Relaxed structures: I4/mmm TiAl3(112) on Fm-3m Ni(100)

2 cells of TiAl3(112) on 9 of Ni(100), with [3-1-1] along [011]; the film is strained by +2.9% and −3.6% in the plane and −0.1% along its normal. The learned potential PET-MAD placed the film on the substrate, for up to three pairs of terminations. DFT then relaxed up to 6 Å on each side of the interface, with the rest of the substrate held and the rest of the film rigid, and the same atoms of each slab alone.

The interface (36 Al, 63 Ni and 12 Ti atoms), relaxed in r2SCAN+rVV10:
111
Lattice="7.3588 0 0 0 7.3588 0 0 0 38.4" pbc="T T F"
Ni 0 0 7.303
Ni 2.453 0 7.303
Ni 4.906 0 7.303
Ni 0 2.453 7.303
Ni 2.453 2.453 7.303
Ni 4.906 2.453 7.303
Ni 0 4.906 7.303
Ni 2.453 4.906 7.303
Ni 4.906 4.906 7.303
Ni 1.226 1.226 9.038
Ni 3.679 1.226 9.038
Ni 6.132 1.226 9.038
Ni 1.226 3.679 9.038
Ni 3.679 3.679 9.038
Ni 6.132 3.679 9.038
Ni 1.226 6.132 9.038
Ni 3.679 6.132 9.038
Ni 6.132 6.132 9.038
Ni 0 0 10.773
Ni 2.453 0 10.773
Ni 4.906 0 10.773
Ni 0 2.453 10.773
Ni 2.453 2.453 10.773
Ni 4.906 2.453 10.773
Ni 0 4.906 10.773
Ni 2.453 4.906 10.773
Ni 4.906 4.906 10.773
Ni 1.226 1.226 12.507
Ni 3.679 1.226 12.507
Ni 6.132 1.226 12.507
Ni 1.226 3.679 12.507
Ni 3.679 3.679 12.507
Ni 6.132 3.679 12.507
Ni 1.226 6.132 12.507
Ni 3.679 6.132 12.507
Ni 6.132 6.132 12.507
Ni 4.902 0.007 14.242
Ni 7.348 2.45 14.236
Ni 2.457 2.458 14.215
Ni 4.914 2.466 14.239
Ni 0.006 4.903 14.242
Ni 2.465 4.915 14.239
Ni 4.915 4.916 14.238
Ni 2.449 7.349 14.235
Ni 7.351 7.352 14.24
Ni 1.189 1.19 15.918
Ni 3.639 1.282 15.919
Ni 1.281 3.642 15.919
Ni 6.096 1.222 15.99
Ni 3.735 3.737 15.963
Ni 6.161 3.693 15.993
Ni 1.221 6.098 15.99
Ni 6.131 6.132 15.954
Ni 3.692 6.163 15.994
Ni 2.472 2.476 17.637
Ni 2.317 0.057 17.684
Ni 4.704 0.191 17.694
Ni 0.053 2.319 17.684
Ni 0.189 4.708 17.694
Ni 4.92 2.61 17.759
Ni 2.609 4.924 17.76
Ni 5.176 5.178 17.93
Ni 7.144 7.147 17.862
Al 0.879 0.884 19.586
Al 3.529 1.537 19.566
Al 1.532 3.535 19.566
Ti 6.299 2.71 19.744
Al 4.117 4.122 19.669
Ti 2.704 6.304 19.744
Al 7.213 5.465 19.814
Al 5.461 7.221 19.815
Ti 1.84 1.848 21.938
Ti 5.47 5.477 21.932
Al 3.691 0.009 22.002
Al 6.466 0.95 21.992
Al 4.574 2.722 21.976
Al 0.002 3.699 22.002
Al 2.715 4.582 21.977
Al 0.941 6.473 21.991
Al 1.954 0.125 24.255
Ti 4.713 1.04 24.255
Al 0.119 1.961 24.256
Al 2.872 2.882 24.253
Al 5.633 3.804 24.255
Ti 1.033 4.72 24.255
Al 3.799 5.64 24.256
Al 6.551 6.562 24.253
Ti 0.242 0.249 26.534
Al 3.007 1.169 26.535
Al 5.76 2.091 26.531
Al 1.163 3.013 26.534
Ti 3.921 3.929 26.534
Al 6.687 4.849 26.535
Al 2.081 5.77 26.531
Al 4.842 6.692 26.534
Al 5.891 0.375 28.808
Al 1.261 1.273 28.771
Al 4.044 2.222 28.808
Al 2.211 4.054 28.808
Al 4.941 4.952 28.771
Al 0.365 5.902 28.808
Ti 6.814 3.146 28.854
Ti 3.135 6.825 28.854
Ti 2.289 2.304 31.005
Ti 5.968 5.983 31.005
Al 4.3 0.635 31.122
Al 6.963 1.417 31.086
Al 5.082 3.297 31.087
Al 0.621 4.314 31.122
Al 3.284 5.096 31.086
Al 1.403 6.976 31.087

The strained slab of I4/mmm TiAl3(112) alone (36 Al and 12 Ti atoms), relaxed in r2SCAN+rVV10:
48
Lattice="7.3588 0 0 0 7.3588 0 0 0 25.6" pbc="T T F"
Al 0.68 0.691 7.018
Al 4.359 4.37 7.018
Al 3.582 1.705 7.103
Al 1.694 3.595 7.104
Al 7.262 5.385 7.103
Al 5.374 7.275 7.105
Ti 6.369 2.701 7.21
Ti 2.69 6.38 7.21
Ti 1.84 1.851 9.32
Ti 5.52 5.53 9.319
Al 3.711 0.042 9.428
Al 6.45 0.951 9.381
Al 4.619 2.78 9.38
Al 0.031 3.721 9.428
Al 2.77 4.631 9.38
Al 0.94 6.46 9.38
Al 1.975 0.149 11.66
Ti 4.734 1.065 11.66
Al 0.141 1.985 11.661
Al 2.893 2.907 11.657
Al 5.654 3.829 11.66
Ti 1.054 4.744 11.66
Al 3.82 5.665 11.661
Al 6.572 6.586 11.657
Ti 0.263 0.274 13.939
Al 3.029 1.194 13.94
Al 5.781 2.115 13.936
Al 1.184 3.037 13.938
Ti 3.942 3.953 13.939
Al 6.708 4.873 13.94
Al 2.102 5.795 13.936
Al 4.863 6.717 13.938
Al 5.912 0.399 16.212
Al 1.282 1.297 16.176
Al 4.065 2.247 16.212
Al 2.232 4.079 16.212
Al 4.962 4.976 16.176
Al 0.386 5.926 16.212
Ti 6.836 3.17 16.258
Ti 3.156 6.85 16.258
Ti 2.31 2.328 18.409
Ti 5.989 6.008 18.409
Al 4.321 0.659 18.526
Al 6.984 1.441 18.491
Al 5.103 3.321 18.492
Al 0.642 4.339 18.526
Al 3.305 5.121 18.491
Al 1.424 7.001 18.492
